Relaxed structures: Fm-3m TiN(100) on Ia-3 Sc2O3(100)

10 cells of TiN(100) on 1 of Sc2O3(100), with [021] along [001]; the film is strained by +4.0% and +4.0% in the plane and −1.4% along its normal. The learned potential PET-MAD placed the film on the substrate, for up to three pairs of terminations. DFT then relaxed up to 6 Å on each side of the interface, with the rest of the substrate held and the rest of the film rigid, and the same atoms of each slab alone.

The interface (60 N, 96 O, 64 Sc and 60 Ti atoms), relaxed in r2SCAN+rVV10:
280
Lattice="9.8413 0 0 0 9.8413 0 0 0 46.08" pbc="T T F"
O 8.388 6.138 6.728
Sc 4.569 7.184 7.918
Sc 9.37 7.322 7.891
Sc 7.641 4.934 8.105
Sc 2.415 0.118 8.246
O 1.343 8.156 8.44
O 3.66 1.528 8.733
O 6.145 6.564 8.71
O 8.879 3.501 8.796
O 3.496 5.941 8.829
O 6.584 0.968 8.925
O 3.908 8.7 8.943
O 8.446 8.693 8.889
O 6.215 3.91 9.187
O 1.175 1.056 9.344
O 8.749 6.106 9.385
Sc 5.095 0.454 9.939
Sc 7.415 2.397 9.899
Sc 5.031 5.153 10.131
Sc 2.434 7.289 10.12
Sc 2.573 2.319 10.228
Sc 7.355 7.495 10.192
Sc 9.763 9.535 10.179
Sc 9.694 4.529 10.289
O 1.097 6.072 11.042
O 8.801 1.177 11.104
O 3.891 3.724 11.072
O 5.934 8.697 11.071
O 1.532 8.728 11.35
O 3.427 1.044 11.439
O 1.197 3.401 11.4
O 6.449 6.015 11.423
O 6.106 1.559 11.5
O 8.313 3.835 11.485
O 3.746 6.428 11.494
O 8.649 8.365 11.584
Sc 7.33 0.061 12.235
Sc 2.495 4.914 12.221
Sc 4.619 2.433 12.585
Sc 9.478 2.442 12.587
Sc 0.35 7.385 12.585
Sc 5.262 7.389 12.566
Sc 7.369 4.925 12.944
Sc 2.473 9.826 12.922
O 1.17 1.522 13.638
O 6.091 3.399 13.638
O 8.671 6.442 13.638
O 3.75 8.32 13.638
O 8.32 1.066 13.742
O 3.399 3.855 13.742
O 1.522 5.987 13.742
O 6.442 8.775 13.742
O 3.855 1.17 14.093
O 8.775 3.75 14.093
O 5.987 6.091 14.093
O 1.066 8.671 14.093
Sc 0 0.351 15.032
Sc 2.46 2.46 15.032
Sc 7.381 2.46 15.032
Sc 4.921 4.57 15.032
Sc 0 5.272 15.032
Sc 2.46 7.381 15.032
Sc 7.381 7.381 15.032
Sc 4.921 9.49 15.032
O 5.987 1.17 15.971
O 1.066 3.75 15.971
O 3.855 6.091 15.971
O 8.775 8.671 15.971
O 1.522 1.066 16.322
O 6.442 3.855 16.322
O 8.32 5.987 16.322
O 3.399 8.775 16.322
O 8.671 1.522 16.427
O 3.75 3.399 16.427
O 1.17 6.442 16.427
O 6.091 8.32 16.427
Sc 7.381 0 17.141
Sc 2.46 4.921 17.141
Sc 0.351 2.46 17.492
Sc 5.272 2.46 17.492
Sc 4.57 7.381 17.492
Sc 9.49 7.381 17.492
Sc 2.46 0 17.844
Sc 7.381 4.921 17.844
O 3.75 1.522 18.559
O 8.671 3.399 18.559
O 6.091 6.442 18.559
O 1.17 8.32 18.559
O 6.442 1.066 18.663
O 1.522 3.855 18.663
O 3.399 5.987 18.663
O 8.32 8.775 18.663
O 1.066 1.17 19.014
O 5.987 3.75 19.014
O 8.775 6.091 19.014
O 3.855 8.671 19.014
Sc 4.921 0.351 19.953
Sc 2.46 2.46 19.953
Sc 7.381 2.46 19.953
Sc 0 4.57 19.953
Sc 4.921 5.272 19.953
Sc 2.46 7.381 19.953
Sc 7.381 7.381 19.953
Sc 0 9.49 19.953
O 8.775 1.17 20.892
O 3.855 3.75 20.892
O 1.066 6.091 20.892
O 5.987 8.671 20.892
O 3.399 1.066 21.243
O 8.32 3.855 21.243
O 6.442 5.987 21.243
O 1.522 8.775 21.243
O 6.091 1.522 21.347
O 1.17 3.399 21.347
O 3.75 6.442 21.347
O 8.671 8.32 21.347
Sc 7.373 0.021 22.049
Sc 2.437 4.925 22.107
Sc 4.6 2.471 22.373
Sc 9.486 2.456 22.4
Sc 5.228 7.433 22.383
Sc 0.356 7.357 22.467
Sc 7.389 4.958 22.737
Sc 2.498 9.752 22.727
O 1.177 1.417 23.297
O 6.126 3.473 23.384
O 3.742 8.263 23.543
O 6.42 8.819 23.549
O 8.262 1.132 23.576
O 3.474 3.829 23.571
O 1.451 5.968 23.642
O 8.641 6.436 23.662
O 3.948 1.142 23.844
O 5.973 6.18 23.867
O 1.067 8.62 23.913
O 8.733 3.784 23.961
Sc 2.476 2.269 24.666
Sc 4.887 4.797 24.71
Sc 9.804 0.243 24.762
Sc 7.308 2.555 24.841
Sc 7.254 7.562 24.814
Sc 9.839 5.201 24.866
Sc 4.804 9.452 24.981
O 1.293 3.741 25.194
Sc 2.469 7.568 25.19
O 8.641 8.711 25.692
O 5.953 1.228 25.84
O 3.633 5.885 25.839
O 1.426 1.007 25.869
O 6.156 3.918 26.014
O 3.347 8.98 26.142
O 8.642 1.579 26.292
O 6.09 8.359 26.261
Sc 7.335 9.84 26.723
Sc 0.513 2.456 26.769
O 3.105 3.036 26.828
Sc 2.178 4.928 26.776
O 1.239 6.802 26.774
Sc 5.016 2.637 26.985
O 9.84 4.419 27.05
Ti 1.211 7.148 28.687
N 7.141 0.079 28.876
N 4.188 1.093 28.851
N 1.122 2.012 28.853
N 5.146 3.907 28.905
N 2.219 5.002 28.899
N 6.082 6.933 28.935
N 3.159 7.928 28.902
N 0.198 8.938 28.886
Ti 2.213 9.829 28.94
Ti 3.026 2.903 28.976
N 8.051 3.058 28.987
Ti 9.742 4.249 28.955
N 8.921 6.048 28.983
Ti 4.191 6.074 29.03
Ti 5.029 8.888 28.963
Ti 9.148 0.981 29.097
Ti 6.982 4.993 29.071
Ti 8.01 7.824 29.079
Ti 6.326 2.023 29.194
N 2.164 0.067 30.944
N 1.177 6.976 30.938
Ti 7.082 0.037 31.044
Ti 4.109 1.047 30.983
N 9.075 1.043 31.029
Ti 1.191 2.09 30.991
N 3.117 3.017 30.993
N 0.18 4.048 31.001
Ti 5.038 3.952 31.006
Ti 2.105 4.995 30.966
N 7.041 4.995 31.017
N 4.112 5.968 30.983
Ti 6.064 6.968 31.046
Ti 3.103 7.922 31.017
N 8.058 7.939 31.016
Ti 0.243 8.914 31.022
N 5.096 8.926 30.958
N 6.11 2.028 31.081
Ti 8.128 3.066 31.08
Ti 9.102 6.024 31.06
Ti 2.169 0.07 33.059
N 7.077 0.061 33.112
Ti 9.07 1.041 33.071
N 4.129 1.054 33.095
N 1.174 2.045 33.094
Ti 6.092 2.041 33.087
Ti 3.134 3.013 33.058
N 8.057 3.024 33.13
Ti 0.168 4.022 33.082
N 5.089 4.008 33.103
N 2.15 5.004 33.084
Ti 7.05 4.989 33.094
Ti 4.136 5.985 33.055
N 9.043 5.985 33.115
Ti 1.185 6.988 33.092
N 6.083 6.962 33.115
N 3.136 7.945 33.099
Ti 8.038 7.934 33.067
N 0.194 8.921 33.104
Ti 5.091 8.929 33.055
N 2.154 0.071 35.152
Ti 7.071 0.072 35.172
Ti 4.119 1.056 35.172
N 9.043 1.056 35.152
Ti 1.166 2.04 35.172
N 6.091 2.04 35.152
N 3.139 3.024 35.152
Ti 8.055 3.025 35.172
N 0.186 4.008 35.152
Ti 5.103 4.009 35.172
Ti 2.15 4.993 35.172
N 7.075 4.992 35.152
N 4.123 5.976 35.152
Ti 9.039 5.977 35.172
N 1.17 6.96 35.152
Ti 6.087 6.961 35.172
Ti 3.134 7.945 35.172
N 8.059 7.945 35.152
Ti 0.182 8.929 35.172
N 5.107 8.929 35.152
Ti 2.153 0.073 37.232
Ti 9.042 1.058 37.232
Ti 6.089 2.042 37.232
Ti 3.137 3.026 37.232
Ti 0.185 4.01 37.232
Ti 7.074 4.994 37.232
Ti 4.121 5.978 37.232
Ti 1.169 6.962 37.232
Ti 8.058 7.947 37.232
Ti 5.105 8.931 37.232
N 7.074 0.072 37.252
N 4.122 1.056 37.252
N 1.17 2.041 37.252
N 8.059 3.025 37.252
N 5.106 4.009 37.252
N 2.154 4.993 37.252
N 9.043 5.977 37.252
N 6.09 6.961 37.252
N 3.138 7.945 37.252
N 0.186 8.93 37.252
Ti 7.075 0.074 39.196
Ti 4.123 1.058 39.196
Ti 1.17 2.042 39.196
Ti 8.059 3.026 39.196
Ti 5.107 4.01 39.196
Ti 2.155 4.995 39.196
Ti 9.043 5.979 39.196
Ti 6.091 6.963 39.196
Ti 3.139 7.947 39.196
Ti 0.186 8.931 39.196
N 2.157 0.071 39.343
N 9.046 1.055 39.343
N 6.093 2.039 39.343
N 3.141 3.023 39.343
N 0.188 4.007 39.343
N 7.077 4.992 39.343
N 4.125 5.976 39.343
N 1.173 6.96 39.343
N 8.061 7.944 39.343
N 5.109 8.928 39.343

The strained slab of Fm-3m TiN(100) alone (60 N and 60 Ti atoms), relaxed in r2SCAN+rVV10:
120
Lattice="9.8413 0 0 0 9.8413 0 0 0 24" pbc="T T F"
N 7.071 0.065 6.781
N 4.119 1.049 6.781
N 1.167 2.033 6.781
N 8.056 3.017 6.781
N 5.103 4.001 6.781
N 2.151 4.985 6.781
N 9.04 5.969 6.781
N 6.087 6.954 6.781
N 3.135 7.938 6.781
N 0.183 8.922 6.781
Ti 2.151 0.064 6.927
Ti 9.04 1.048 6.927
Ti 6.087 2.032 6.927
Ti 3.135 3.017 6.927
Ti 0.182 4.001 6.927
Ti 7.071 4.985 6.927
Ti 4.119 5.969 6.927
Ti 1.167 6.953 6.927
Ti 8.056 7.937 6.927
Ti 5.103 8.921 6.927
N 2.151 0.065 8.872
Ti 7.071 0.065 8.904
Ti 4.119 1.049 8.904
N 9.04 1.049 8.872
Ti 1.167 2.033 8.904
N 6.088 2.033 8.872
N 3.135 3.017 8.872
Ti 8.056 3.017 8.904
N 0.183 4.001 8.872
Ti 5.103 4.001 8.904
Ti 2.151 4.985 8.904
N 7.072 4.985 8.872
N 4.119 5.969 8.872
Ti 9.04 5.97 8.904
N 1.167 6.953 8.872
Ti 6.087 6.954 8.904
Ti 3.135 7.938 8.904
N 8.056 7.938 8.872
Ti 0.182 8.922 8.904
N 5.103 8.922 8.872
Ti 2.151 0.065 10.949
Ti 9.04 1.049 10.949
Ti 6.088 2.033 10.949
Ti 3.135 3.018 10.949
Ti 0.183 4.002 10.949
Ti 7.072 4.986 10.949
Ti 4.119 5.97 10.949
Ti 1.167 6.954 10.949
Ti 8.056 7.938 10.949
Ti 5.103 8.922 10.949
N 7.072 0.065 10.986
N 4.12 1.049 10.986
N 1.167 2.033 10.986
N 8.056 3.017 10.986
N 5.104 4.001 10.986
N 2.151 4.985 10.986
N 9.04 5.969 10.986
N 6.088 6.954 10.986
N 3.135 7.938 10.986
N 0.183 8.922 10.986
N 2.153 0.065 13.029
Ti 7.07 0.066 13.049
Ti 4.117 1.05 13.049
N 9.042 1.049 13.029
Ti 1.165 2.034 13.049
N 6.09 2.033 13.029
N 3.138 3.017 13.029
Ti 8.054 3.018 13.049
N 0.185 4.002 13.029
Ti 5.102 4.002 13.049
Ti 2.149 4.986 13.049
N 7.074 4.986 13.029
N 4.122 5.97 13.029
Ti 9.038 5.97 13.049
N 1.169 6.954 13.029
Ti 6.086 6.955 13.049
Ti 3.133 7.939 13.049
N 8.058 7.938 13.029
Ti 0.181 8.923 13.049
N 5.106 8.922 13.029
Ti 2.152 0.067 15.109
N 7.073 0.066 15.129
N 4.121 1.05 15.129
Ti 9.041 1.051 15.109
N 1.169 2.034 15.129
Ti 6.088 2.035 15.109
Ti 3.136 3.019 15.109
N 8.057 3.018 15.129
Ti 0.184 4.003 15.109
N 5.105 4.002 15.129
N 2.153 4.986 15.129
Ti 7.072 4.988 15.109
Ti 4.12 5.972 15.109
N 9.042 5.971 15.129
Ti 1.168 6.956 15.109
N 6.089 6.955 15.129
N 3.137 7.939 15.129
Ti 8.057 7.94 15.109
N 0.184 8.923 15.129
Ti 5.104 8.924 15.109
Ti 7.074 0.067 17.073
Ti 4.122 1.051 17.073
Ti 1.169 2.035 17.073
Ti 8.058 3.02 17.073
Ti 5.106 4.004 17.073
Ti 2.153 4.988 17.073
Ti 9.042 5.972 17.073
Ti 6.09 6.956 17.073
Ti 3.138 7.94 17.073
Ti 0.185 8.924 17.073
N 2.155 0.064 17.22
N 9.044 1.048 17.22
N 6.092 2.033 17.22
N 3.14 3.017 17.22
N 0.187 4.001 17.22
N 7.076 4.985 17.22
N 4.124 5.969 17.22
N 1.171 6.953 17.22
N 8.06 7.937 17.22
N 5.108 8.921 17.22

The interface (60 N, 96 O, 64 Sc and 60 Ti atoms), relaxed in r2SCAN+rVV10:
280
Lattice="9.8413 0 0 0 9.8413 0 0 0 48" pbc="T T F"
O 6.272 3.726 7.226
O 8.486 6.121 7.224
Sc 7.379 4.925 8.341
Sc 5.436 2.523 8.384
Sc 9.33 7.316 8.388
Sc 2.461 0.001 8.794
O 3.631 1.706 9.073
O 1.294 8.139 9.071
O 6.395 1.089 9.374
O 8.736 3.509 9.38
O 6.023 6.335 9.379
O 8.369 8.752 9.375
O 1.22 0.989 9.88
O 6.046 3.674 9.896
O 8.712 6.167 9.896
O 3.703 8.853 9.881
Sc 7.507 2.391 10.547
Sc 7.256 7.45 10.548
Sc 5.036 0.363 10.652
Sc 2.496 2.328 10.746
Sc 2.428 7.515 10.748
Sc 9.727 9.479 10.653
Sc 9.573 4.614 10.767
Sc 5.191 5.227 10.768
O 8.817 1.152 11.63
O 3.816 3.744 11.572
O 1.106 6.099 11.572
O 5.946 8.691 11.631
O 1.144 3.413 11.882
O 3.778 6.429 11.882
O 3.425 1.072 11.953
O 8.262 3.804 12.034
O 6.502 6.04 12.033
O 1.496 8.77 11.953
O 6.117 1.499 12.081
O 8.647 8.345 12.081
Sc 2.46 4.919 12.699
Sc 7.38 0 12.785
Sc 9.483 2.446 13.115
Sc 4.604 2.463 13.11
Sc 0.318 7.379 13.11
Sc 5.28 7.397 13.115
Sc 2.46 0 13.484
Sc 7.38 4.921 13.516
O 1.17 1.522 14.175
O 6.091 3.399 14.175
O 8.671 6.442 14.175
O 3.75 8.32 14.175
O 8.32 1.066 14.279
O 3.399 3.855 14.279
O 1.522 5.987 14.279
O 6.442 8.775 14.279
O 3.855 1.17 14.631
O 8.775 3.75 14.631
O 5.987 6.091 14.631
O 1.066 8.671 14.631
Sc 0 0.351 15.569
Sc 2.46 2.46 15.569
Sc 7.381 2.46 15.569
Sc 4.921 4.57 15.569
Sc 0 5.272 15.569
Sc 2.46 7.381 15.569
Sc 7.381 7.381 15.569
Sc 4.921 9.49 15.569
O 5.987 1.17 16.508
O 1.066 3.75 16.508
O 3.855 6.091 16.508
O 8.775 8.671 16.508
O 1.522 1.066 16.859
O 6.442 3.855 16.859
O 8.32 5.987 16.859
O 3.399 8.775 16.859
O 8.671 1.522 16.964
O 3.75 3.399 16.964
O 1.17 6.442 16.964
O 6.091 8.32 16.964
Sc 7.381 0 17.678
Sc 2.46 4.921 17.678
Sc 0.351 2.46 18.03
Sc 5.272 2.46 18.03
Sc 4.57 7.381 18.03
Sc 9.49 7.381 18.03
Sc 2.46 0 18.381
Sc 7.381 4.921 18.381
O 3.75 1.522 19.096
O 8.671 3.399 19.096
O 6.091 6.442 19.096
O 1.17 8.32 19.096
O 6.442 1.066 19.2
O 1.522 3.855 19.2
O 3.399 5.987 19.2
O 8.32 8.775 19.2
O 1.066 1.17 19.551
O 5.987 3.75 19.551
O 8.775 6.091 19.551
O 3.855 8.671 19.551
Sc 4.921 0.351 20.49
Sc 2.46 2.46 20.49
Sc 7.381 2.46 20.49
Sc 0 4.57 20.49
Sc 4.921 5.272 20.49
Sc 2.46 7.381 20.49
Sc 7.381 7.381 20.49
Sc 0 9.49 20.49
O 8.775 1.17 21.429
O 3.855 3.75 21.429
O 1.066 6.091 21.429
O 5.987 8.671 21.429
O 3.399 1.066 21.78
O 8.32 3.855 21.78
O 6.442 5.987 21.78
O 1.522 8.775 21.78
O 6.091 1.522 21.884
O 1.17 3.399 21.884
O 3.75 6.442 21.884
O 8.671 8.32 21.884
Sc 2.46 4.921 22.534
Sc 7.381 0 22.573
Sc 4.553 2.434 22.949
Sc 0.366 7.408 22.948
Sc 9.517 2.454 22.961
Sc 5.244 7.387 22.961
Sc 2.46 0.001 23.301
Sc 7.379 4.921 23.348
O 1.187 1.503 24.02
O 3.326 3.806 24.022
O 1.594 6.037 24.02
O 3.732 8.339 24.019
O 8.335 1.053 24.11
O 6.062 3.404 24.148
O 8.695 6.438 24.146
O 6.426 8.788 24.111
O 3.889 1.144 24.456
O 8.72 3.728 24.469
O 6.038 6.113 24.47
O 1.03 8.699 24.455
Sc 4.705 4.619 25.228
Sc 0.212 5.224 25.221
Sc 7.39 2.288 25.34
Sc 7.367 7.551 25.343
Sc 0.054 0.354 25.466
Sc 2.545 2.364 25.514
Sc 2.372 7.479 25.512
Sc 4.864 9.488 25.467
O 1.067 3.674 26.173
O 3.85 6.169 26.179
O 6.147 0.996 26.278
O 8.612 8.845 26.277
O 3.851 3.494 26.594
O 1.06 6.35 26.586
O 1.427 1.094 26.765
O 3.486 8.754 26.763
O 8.585 1.678 26.917
O 6.17 8.164 26.921
Sc 2.455 4.925 27.277
Sc 7.381 9.84 27.457
Sc 0.437 2.441 27.791
Sc 4.469 7.409 27.797
O 1.815 3.608 28.601
O 3.066 6.261 28.597
N 5.923 0.5 30.175
N 9.764 2.354 30.152
N 4.955 7.511 30.151
N 8.788 9.365 30.167
N 3.038 1.459 30.314
Ti 2.274 3.267 30.33
N 6.898 3.457 30.278
N 7.816 6.406 30.278
Ti 2.596 6.597 30.325
N 1.833 8.405 30.313
Ti 0.849 0.376 30.425
Ti 7.849 1.534 30.431
N 4.048 4.251 30.376
Ti 8.797 4.557 30.442
Ti 5.919 5.304 30.443
N 0.825 5.614 30.375
Ti 6.864 8.332 30.431
Ti 4.023 9.489 30.424
Ti 5.036 2.447 30.458
Ti 9.676 7.417 30.458
N 0.944 0.507 32.373
Ti 5.896 0.467 32.402
Ti 2.919 1.457 32.437
N 7.864 1.498 32.375
N 4.944 2.449 32.406
Ti 0.049 2.506 32.361
N 1.971 3.453 32.361
Ti 6.893 3.456 32.436
Ti 3.868 4.483 32.413
N 8.844 4.45 32.381
Ti 1.004 5.384 32.413
N 5.87 5.414 32.381
N 2.902 6.413 32.358
Ti 7.82 6.409 32.436
Ti 4.824 7.359 32.361
N 9.77 7.416 32.405
Ti 1.954 8.406 32.436
N 6.85 8.367 32.376
N 3.928 9.357 32.373
Ti 8.817 9.396 32.401
Ti 0.947 0.468 34.441
Ti 7.861 1.471 34.443
Ti 8.838 4.427 34.441
Ti 5.876 5.438 34.441
Ti 6.852 8.395 34.443
Ti 3.925 9.396 34.441
N 5.892 0.502 34.485
N 2.939 1.486 34.495
Ti 4.953 2.455 34.467
N 9.829 2.464 34.458
Ti 1.982 3.409 34.467
N 6.881 3.453 34.496
N 3.921 4.438 34.478
N 0.952 5.428 34.478
N 7.833 6.411 34.496
Ti 2.89 6.456 34.467
N 4.884 7.401 34.458
Ti 9.761 7.41 34.467
N 1.933 8.379 34.494
N 8.822 9.363 34.485
N 0.962 0.503 36.53
N 7.851 1.488 36.53
N 4.899 2.472 36.53
N 1.946 3.456 36.53
N 8.835 4.44 36.53
N 5.883 5.424 36.53
N 2.93 6.408 36.53
N 9.819 7.392 36.53
N 6.867 8.377 36.53
N 3.915 9.361 36.53
Ti 5.879 0.504 36.551
Ti 2.926 1.488 36.551
Ti 9.815 2.472 36.551
Ti 6.863 3.457 36.551
Ti 3.91 4.441 36.551
Ti 0.958 5.425 36.551
Ti 7.847 6.409 36.551
Ti 4.895 7.393 36.551
Ti 1.942 8.377 36.551
Ti 8.831 9.361 36.551
Ti 0.961 0.505 38.61
N 5.882 0.504 38.63
N 2.93 1.488 38.63
Ti 7.85 1.49 38.61
Ti 4.897 2.474 38.61
N 9.819 2.473 38.63
Ti 1.945 3.458 38.61
N 6.866 3.457 38.63
N 3.914 4.441 38.63
Ti 8.834 4.442 38.61
N 0.962 5.425 38.63
Ti 5.881 5.426 38.61
Ti 2.929 6.41 38.61
N 7.85 6.409 38.63
N 4.898 7.393 38.63
Ti 9.818 7.394 38.61
N 1.946 8.377 38.63
Ti 6.865 8.378 38.61
Ti 3.913 9.363 38.61
N 8.835 9.361 38.63
Ti 5.883 0.506 40.574
Ti 2.931 1.49 40.574
Ti 9.819 2.474 40.574
Ti 6.867 3.458 40.574
Ti 3.915 4.442 40.574
Ti 0.962 5.426 40.574
Ti 7.851 6.41 40.574
Ti 4.899 7.395 40.574
Ti 1.946 8.379 40.574
Ti 8.835 9.363 40.574
N 0.964 0.503 40.722
N 7.853 1.487 40.722
N 4.901 2.471 40.722
N 1.948 3.455 40.722
N 8.837 4.439 40.722
N 5.885 5.424 40.722
N 2.933 6.408 40.722
N 9.822 7.392 40.722
N 6.869 8.376 40.722
N 3.917 9.36 40.722
